Relaxed surfaces of GaAl2P3 (Imm2)

Miller indices refer to the conventional cell with roughly a = 3.9 Å, b = 11.6 Å, c = 5.5 Å. A slab's termination, or an adsorbate's site, needn't be the most stable one. Unless it was free, the lattice is the bulk crystal's, which may come from another functional.

A (011) slab (12 Al, 6 Ga and 18 P atoms), relaxed in r2SCAN with the first 12 atoms held:
36
Lattice="6.7017 0 0 -2.2339 7.409 0 0 0 27.5513" pbc="T T F"
Ga 2.233 0.673 11.919
Ga 1.116 4.378 11.919
P 4.466 1.346 12.332
P 3.349 5.051 12.332
Al 4.467 3.367 13.569
Al 3.35 7.072 13.569
P 1.118 0.337 13.981
P 0.001 4.042 13.981
Al 1.117 2.357 15.218
Al 0 6.062 15.218
P 3.351 3.031 15.632
P 2.234 6.735 15.632
P 2.42 0.703 7.213
P 1.315 4.455 7.228
Ga 0.189 0.782 7.524
Ga -0.497 3.152 7.512
Al 2.316 2.704 8.476
Al 1.069 6.389 8.52
P 4.496 3.4 9.092
P 3.328 7.049 9.077
Al 5.607 1.679 10.291
Al 4.516 5.422 10.27
P 1.168 2.37 10.665
P 0.041 6.077 10.691
Ga 4.463 1.354 16.802
Ga 3.388 5.052 16.849
P -0.015 2.052 17.225
P -1.098 5.7 17.428
Al 0.927 0.388 18.553
Al 0.02 3.93 18.64
P 3.189 0.983 18.865
P 2.31 4.732 19.054
Al 3.788 3.026 19.738
Al 2.542 6.977 19.734
P -0.196 0.76 20.66
P -0.82 2.946 20.682
